Relaxed crystal structures

FeZrO4 (P4/mmm), relaxed in r2SCAN+U:
{"group": "P4/mmm", "cell": {"a": 3.545, "c": 4.952}, "sites": [["Fe", "1a", 0, 0, 0], ["Zr", "1d", 0.5, 0.5, 0.5], ["O", "4i", 0, 0.5, 0.2449]]}

FeZrO4 (P2/c), relaxed in r2SCAN+U:
{"group": "P2/c", "cell": {"a": 4.889, "b": 5.144, "c": 5.111, "beta": 101.8}, "sites": [["Fe", "2e", 0, 0.1807, 0.25], ["Zr", "2f", 0.5, 0.7385, 0.25], ["O", "4g", 0.2378, 0.9367, 0.4768], ["O", "4g", 0.2609, 0.4173, 0.398]]}

FeZrO4 (I41/a), relaxed in r2SCAN+U:
{"group": "I4_1/a", "origin": 1, "cell": {"a": 4.987, "c": 10.382}, "sites": [["Fe", "4a", 0, 0, 0], ["Zr", "4b", 0, 0, 0.5], ["O", "16f", 0.2778, 0.1748, 0.0752]]}

FeZrO4 (C2/c), relaxed in r2SCAN+U:
{"group": "I2/a", "cell": {"a": 5.132, "b": 10.143, "c": 4.92, "beta": 102.19}, "sites": [["Fe", "4e", 0.25, 0.1586, 0], ["Zr", "4e", 0.25, 0.6182, 0], ["O", "8f", 0.102, 0.464, 0.2452], ["O", "8f", 0.9984, 0.7232, 0.235]]}

FeZrO4 (I4/mcm), relaxed in r2SCAN+U:
{"group": "I4/mcm", "cell": {"a": 5.067, "c": 9.734}, "sites": [["Zr", "4a", 0, 0, 0.25], ["Fe", "4d", 0, 0.5, 0], ["O", "16l", 0.1862, 0.6862, 0.1291]]}

FeZrO4 (P21/c), relaxed in r2SCAN+U:
{"group": "P2_1/c", "cell": {"a": 5.451, "b": 4.668, "c": 5.727, "beta": 111.01}, "sites": [["Fe", "2a", 0, 0, 0], ["Zr", "2d", 0.5, 0, 0.5], ["O", "4e", 0.1427, 0.2787, 0.8573], ["O", "4e", 0.668, 0.3287, 0.3597]]}

FeZrO4 (Pc), relaxed in r2SCAN+U:
{"group": "Pc", "cell": {"a": 5.873, "b": 3.759, "c": 5.998, "beta": 86.87}, "sites": [["Zr", "2a", 0.275, 0.2822, 0.208], ["Fe", "2a", 0.8157, 1.2304, 0.8771], ["O", "2a", 0.2265, 0.7892, 0.3647], ["O", "2a", 0.9329, 0.6942, 0.7375], ["O", "2a", 0.5952, 1.0551, 0.5991], ["O", "2a", 0.4927, 0.3611, 0.494]]}

FeZrO4 (Pc), relaxed in r2SCAN+U:
{"group": "Pc", "cell": {"a": 4.945, "b": 4.981, "c": 5.316, "beta": 98.66}, "sites": [["Zr", "2a", 0.275, 0.7821, 0.208], ["Fe", "2a", 0.7386, 0.7291, 0.8236], ["O", "2a", 0.0346, 0.0462, 0.3722], ["O", "2a", 0.9104, 0.4517, 0.604], ["O", "2a", 0.42, 0.4292, 0.3858], ["O", "2a", 0.5408, 0.9405, 0.5581]]}

FeZrO4 (P21/c), relaxed in r2SCAN+U:
{"group": "P2_1/c", "cell": {"a": 9.869, "b": 4.959, "c": 5.317, "beta": 82.7}, "sites": [["Zr", "4e", 0.8596, -0.0278, 0.2206], ["Fe", "4e", 0.3756, -0.0025, 0.1578], ["O", "4e", 0.9772, 0.7287, 0.4082], ["O", "4e", 0.7793, 0.3256, 0.3934], ["O", "4e", 0.2859, 0.1976, 0.4342], ["O", "4e", 0.459, 0.6723, 0.3637]]}

FeZrO4 (P21/c), relaxed in r2SCAN+U:
{"group": "P2_1/c", "cell": {"a": 29.592, "b": 5.012, "c": 5.35, "beta": 95.77}, "sites": [["Fe", "4e", 0.0398, -0.0003, 0.8844], ["Fe", "4e", 0.1196, -0.0028, 0.655], ["Fe", "4e", 0.2002, 0.0066, 0.4252], ["Zr", "4e", 0.2771, 0.9663, 0.903], ["Zr", "4e", 0.3716, 0.0347, 0.6023], ["Zr", "4e", 0.4524, 0.9626, 0.1428], ["O", "4e", 0.0162, 0.3361, 0.6521], ["O", "4e", 0.0636, 0.6654, 0.1172], ["O", "4e", 0.0957, 0.3371, 0.4211], ["O", "4e", 0.1445, 0.6646, 0.8888], ["O", "4e", 0.1748, 0.3323, 0.1953], ["O", "4e", 0.2292, 0.8066, 0.1851], ["O", "4e", 0.252, 0.3272, 0.0407], ["O", "4e", 0.3166, 0.7257, 0.1368], ["O", "4e", 0.3332, 0.291, 0.3764], ["O", "4e", 0.4051, 0.7517, 0.391], ["O", "4e", 0.4192, 0.2502, 0.3519], ["O", "4e", 0.4915, 0.7095, 0.3672]]}

FeZrO4 (P1), relaxed in r2SCAN+U:
{"group": "P1", "cell": {"a": 31.634, "b": 5.178, "c": 5.364, "alpha": 90, "beta": 90.57, "gamma": 88.02}, "sites": [["Fe", "1a", 0.0358, 0, 0.726], ["Fe", "1a", 0.0339, 0.5441, 0.2273], ["Fe", "1a", 0.0748, 0.0097, 0.274], ["Fe", "1a", 0.0747, 0.5167, 0.7777], ["Fe", "1a", 0.6313, -0.084, 0.2601], ["Fe", "1a", 0.6313, 0.3765, 0.7601], ["Fe", "1a", 0.6775, -0.1249, 0.808], ["Fe", "1a", 0.6775, 0.3978, 0.308], ["Fe", "1a", 0.7469, 0.3559, 0.7001], ["Fe", "1a", 0.7469, -0.1122, 0.2], ["Fe", "1a", 0.7908, 0.3996, 0.2558], ["Fe", "1a", 0.7908, -0.1745, 0.7557], ["Zr", "1a", 0.1566, 0.0333, 0.6574], ["Zr", "1a", 0.1563, 0.4599, 0.1576], ["Zr", "1a", 0.2288, 0.9423, 0.1789], ["Zr", "1a", 0.2288, 0.5201, 0.6791], ["Zr", "1a", 0.3176, 0.0033, 0.5159], ["Zr", "1a", 0.3176, 0.4216, 1.016], ["Zr", "1a", 0.39, 0.9063, 1.0303], ["Zr", "1a", 0.39, 0.4881, 0.5303], ["Zr", "1a", 0.4789, -0.0326, 0.3674], ["Zr", "1a", 0.4789, 0.3894, 0.8674], ["Zr", "1a", 0.5512, 0.8753, 0.8912], ["Zr", "1a", 0.5512, 0.451, 0.3912], ["O", "1a", 0.0225, 0.8556, 0.404], ["O", "1a", 0.0225, 0.6986, 0.9038], ["O", "1a", 0.0489, 0.3198, 0.5099], ["O", "1a", 0.0487, 0.2204, 0.0091], ["O", "1a", 0.0952, 0.8634, 0.6645], ["O", "1a", 0.0947, 0.654, 0.1639], ["O", "1a", 0.1287, 0.3546, 0.8036], ["O", "1a", 0.1287, 0.1494, 0.3032], ["O", "1a", 0.184, 0.7521, 0.9052], ["O", "1a", 0.184, 0.7293, 0.4051], ["O", "1a", 0.2017, 0.2327, 0.9391], ["O", "1a", 0.2017, 0.2414, 0.439], ["O", "1a", 0.2622, 0.6466, 1.0083], ["O", "1a", 0.2622, 0.802, 0.5084], ["O", "1a", 0.2842, 0.2978, 0.6862], ["O", "1a", 0.2842, 0.1412, 0.1862], ["O", "1a", 0.3457, 0.7129, 0.757], ["O", "1a", 0.3457, 0.7002, 0.2571], ["O", "1a", 0.3619, 0.1967, 0.7891], ["O", "1a", 0.3619, 0.2095, 0.2891], ["O", "1a", 0.4234, 0.6119, 0.8599], ["O", "1a", 0.4234, 0.7684, 0.3599], ["O", "1a", 0.4454, 0.2626, 0.5385], ["O", "1a", 0.4454, 0.1084, 1.0385], ["O", "1a", 0.5056, 0.6747, 0.605], ["O", "1a", 0.5056, 0.6708, 0.105], ["O", "1a", 0.5237, 0.1551, 0.6426], ["O", "1a", 0.5237, 0.1828, 0.1426], ["O", "1a", 0.5779, 0.5512, 0.7481], ["O", "1a", 0.5779, 0.7638, 0.2481], ["O", "1a", 0.6142, 0.0444, 0.9], ["O", "1a", 0.6142, 0.2553, 0.4], ["O", "1a", 0.6551, 0.5869, 1.028], ["O", "1a", 0.6551, 0.6955, 0.528], ["O", "1a", 0.6894, 0.0455, 0.1651], ["O", "1a", 0.6894, 0.2225, 0.6651], ["O", "1a", 0.7332, 0.5341, 0.3277], ["O", "1a", 0.7332, 0.7154, 0.8277], ["O", "1a", 0.7727, 0.0621, 0.479], ["O", "1a", 0.7727, 0.1707, 0.979], ["O", "1a", 0.8035, 0.515, 0.5871], ["O", "1a", 0.8035, 0.7047, 0.0871], ["O", "1a", 0.8736, 0.2649, 0.0986], ["O", "1a", 0.8904, 0.3921, -0.0574], ["O", "1a", 0.8741, -0.0753, 0.6015], ["O", "1a", 0.8902, 0.793, 0.4408], ["O", "1a", 0.9519, 0.2919, 0.4202], ["O", "1a", 0.9645, 0.4214, 0.2505]]}

FeZrO4 (P1), relaxed in r2SCAN+U:
{"group": "P1", "cell": {"a": 31.234, "b": 5.152, "c": 5.377, "alpha": 90.04, "beta": 89.09, "gamma": 90.94}, "sites": [["Fe", "1a", 0.6121, 0, 0.19], ["Fe", "1a", 0.6121, 0.4616, 0.69], ["Fe", "1a", 0.6598, -0.0248, 0.7309], ["Fe", "1a", 0.6598, 0.4962, 0.2309], ["Fe", "1a", 0.7281, 0.4902, 0.6073], ["Fe", "1a", 0.7281, -0.0055, 0.1073], ["Fe", "1a", 0.7772, 0.4996, 0.1502], ["Fe", "1a", 0.7772, -0.0048, 0.6502], ["Fe", "1a", 0.8476, -0.0074, 0.0316], ["Fe", "1a", 0.8475, 0.5159, 0.5317], ["Fe", "1a", 0.8918, 0.0419, 0.5811], ["Fe", "1a", 0.8917, 0.4756, 0.0813], ["Zr", "1a", 0.1312, 0.0017, 0.6739], ["Zr", "1a", 0.1325, 0.366, 0.1728], ["Zr", "1a", 0.204, 0.8914, 0.1762], ["Zr", "1a", 0.2039, 0.4894, 0.6755], ["Zr", "1a", 0.2943, -0.0069, 0.4948], ["Zr", "1a", 0.2942, 0.4056, 0.9947], ["Zr", "1a", 0.3676, 0.915, 0.9973], ["Zr", "1a", 0.3677, 0.4984, 0.4972], ["Zr", "1a", 0.4577, 0.0043, 0.3197], ["Zr", "1a", 0.4577, 0.4267, 0.8198], ["Zr", "1a", 0.5311, 0.936, 0.833], ["Zr", "1a", 0.5312, 0.5098, 0.3331], ["O", "1a", 0.0975, 0.2317, 0.8881], ["O", "1a", 0.0976, 0.1336, 0.3868], ["O", "1a", 0.1568, 0.6928, 0.9104], ["O", "1a", 0.1572, 0.6781, 0.4091], ["O", "1a", 0.178, 0.1823, 0.94], ["O", "1a", 0.1779, 0.1919, 0.4402], ["O", "1a", 0.2381, 0.6206, 0.992], ["O", "1a", 0.2382, 0.7661, 0.4921], ["O", "1a", 0.2595, 0.2708, 0.6752], ["O", "1a", 0.2596, 0.1209, 0.1754], ["O", "1a", 0.3224, 0.7082, 0.7303], ["O", "1a", 0.3224, 0.6961, 0.2302], ["O", "1a", 0.3388, 0.198, 0.7615], ["O", "1a", 0.3388, 0.2096, 0.2615], ["O", "1a", 0.4016, 0.6359, 0.8172], ["O", "1a", 0.4016, 0.7841, 0.3172], ["O", "1a", 0.4231, 0.2842, 0.5006], ["O", "1a", 0.4231, 0.14, 1.0006], ["O", "1a", 0.4846, 0.7186, 0.5518], ["O", "1a", 0.4846, 0.7179, 0.0518], ["O", "1a", 0.5028, 0.2059, 0.5887], ["O", "1a", 0.5028, 0.2342, 0.0887], ["O", "1a", 0.5579, 0.6193, 0.6854], ["O", "1a", 0.5579, 0.8317, 0.1854], ["O", "1a", 0.5944, 0.124, 0.8328], ["O", "1a", 0.5944, 0.3343, 0.3327], ["O", "1a", 0.6368, 0.6781, 0.9549], ["O", "1a", 0.6368, 0.7887, 0.4549], ["O", "1a", 0.6704, 0.1462, 0.0844], ["O", "1a", 0.6704, 0.3272, 0.5845], ["O", "1a", 0.7171, 0.6466, 0.2502], ["O", "1a", 0.7171, 0.8361, 0.7502], ["O", "1a", 0.752, 0.1924, 0.3795], ["O", "1a", 0.752, 0.2972, 0.8795], ["O", "1a", 0.7893, 0.6514, 0.5086], ["O", "1a", 0.7893, 0.8456, 0.0086], ["O", "1a", 0.8328, 0.1594, 0.6597], ["O", "1a", 0.8328, 0.3463, 0.1599], ["O", "1a", 0.8732, 0.7035, 0.8054], ["O", "1a", 0.8732, 0.8102, 0.3053], ["O", "1a", 0.9042, 0.1681, 0.9093], ["O", "1a", 0.9042, 0.3519, 0.4094], ["O", "1a", 0.9739, 0.9234, 0.5262], ["O", "1a", 1.0003, 0.0927, 0.5593], ["O", "1a", 0.9739, 0.6114, 0.0308], ["O", "1a", 1.0008, 0.4459, 0.0205], ["O", "1a", 0.0677, 0.6823, 0.6539], ["O", "1a", 0.059, 0.586, 0.4547]]}

FeZrO4 (Pc), relaxed in r2SCAN+U:
{"group": "Pc", "cell": {"a": 30.669, "b": 5.136, "c": 5.375, "beta": 94.91}, "sites": [["Fe", "2a", 0.6333, 0.7684, 0.19], ["Fe", "2a", 0.6825, 0.7394, 0.76], ["Fe", "2a", 0.7522, 0.2476, 0.6764], ["Fe", "2a", 0.8027, 0.2522, 0.249], ["Fe", "2a", 0.8744, 0.7392, 0.1717], ["Fe", "2a", 0.9201, 0.7816, 0.7485], ["Zr", "2a", 0.1396, 0.7875, 0.359], ["Zr", "2a", 0.2159, 0.711, -0.0717], ["Zr", "2a", 0.3079, 0.7903, 0.3054], ["Zr", "2a", 0.3833, 0.7097, 0.851], ["Zr", "2a", 0.4754, 0.7879, 0.2271], ["Zr", "2a", 0.5507, 0.7143, 0.7849], ["O", "2a", 0.0848, 0.3031, 0.6279], ["O", "2a", 0.107, -0.098, 1.0067], ["O", "2a", 0.1687, 0.5117, 0.6283], ["O", "2a", 0.1863, 1.0028, 0.6852], ["O", "2a", 0.2507, 0.4332, 0.763], ["O", "2a", 0.2715, 0.0649, 0.4714], ["O", "2a", 0.3366, 0.5037, 0.5562], ["O", "2a", 0.3529, 0.9938, 0.5982], ["O", "2a", 0.4177, 0.4276, 0.6896], ["O", "2a", 0.4394, 0.0686, 0.3898], ["O", "2a", 0.5025, 0.4984, 0.4737], ["O", "2a", 0.5211, 0.9849, 0.5229], ["O", "2a", 0.5775, 0.3923, 0.6541], ["O", "2a", 0.6148, 0.8955, 0.8226], ["O", "2a", 0.6582, 0.4451, 0.9706], ["O", "2a", 0.6928, 0.9094, 0.1187], ["O", "2a", 0.7406, 0.4057, 0.3125], ["O", "2a", 0.7764, 0.9474, 0.4633], ["O", "2a", 0.8145, 0.4022, 0.6136], ["O", "2a", 0.8593, 0.9058, 0.7908], ["O", "2a", 0.9004, 0.4463, 0.9606], ["O", "2a", 0.9319, 0.9074, 1.0839], ["O", "2a", 1.0006, 0.6486, 0.7118], ["O", "2a", 0.0262, 0.7963, 0.6285]]}

FeZrO4 (P-1), relaxed in r2SCAN+U:
{"group": "P-1", "cell": {"a": 5.234, "b": 6.946, "c": 14.861, "alpha": 91.01, "beta": 93.59, "gamma": 92.6}, "sites": [["Fe", "2i", 0.0518, 0.0955, 0.1992], ["Fe", "2i", 0.0598, 0.6102, 0.1985], ["Fe", "2i", 0.1371, 0.6546, 0.9559], ["Fe", "2i", 0.2673, 0.0881, 0.9629], ["Zr", "2i", 0.1617, 0.1173, 0.4197], ["Zr", "2i", 0.2473, 0.6359, 0.4486], ["Zr", "2i", 0.3406, 0.6191, 0.6849], ["Zr", "2i", 0.4413, 0.1244, 0.7171], ["O", "2i", 0.0213, 0.1582, 0.5436], ["O", "2i", 0.0562, 0.3767, 0.9322], ["O", "2i", 0.0518, 0.5854, 0.5811], ["O", "2i", 0.0833, 0.1314, 0.0692], ["O", "2i", 0.1055, 0.6442, 0.8068], ["O", "2i", 0.1424, 0.9025, 0.6772], ["O", "2i", 0.1815, 0.3424, 0.718], ["O", "2i", 0.2264, 0.8495, 0.2022], ["O", "2i", 0.2693, 0.0519, 0.8367], ["O", "2i", 0.3599, 0.1711, 0.2844], ["O", "2i", 0.3622, 0.5871, 0.3182], ["O", "2i", 0.394, 0.483, 0.1598], ["O", "2i", 0.3979, 0.8286, -0.0048], ["O", "2i", 0.427, 0.9069, 0.4116], ["O", "2i", 0.4622, 0.3429, 0.4474], ["O", "2i", 0.4421, 0.4822, 0.0787]]}
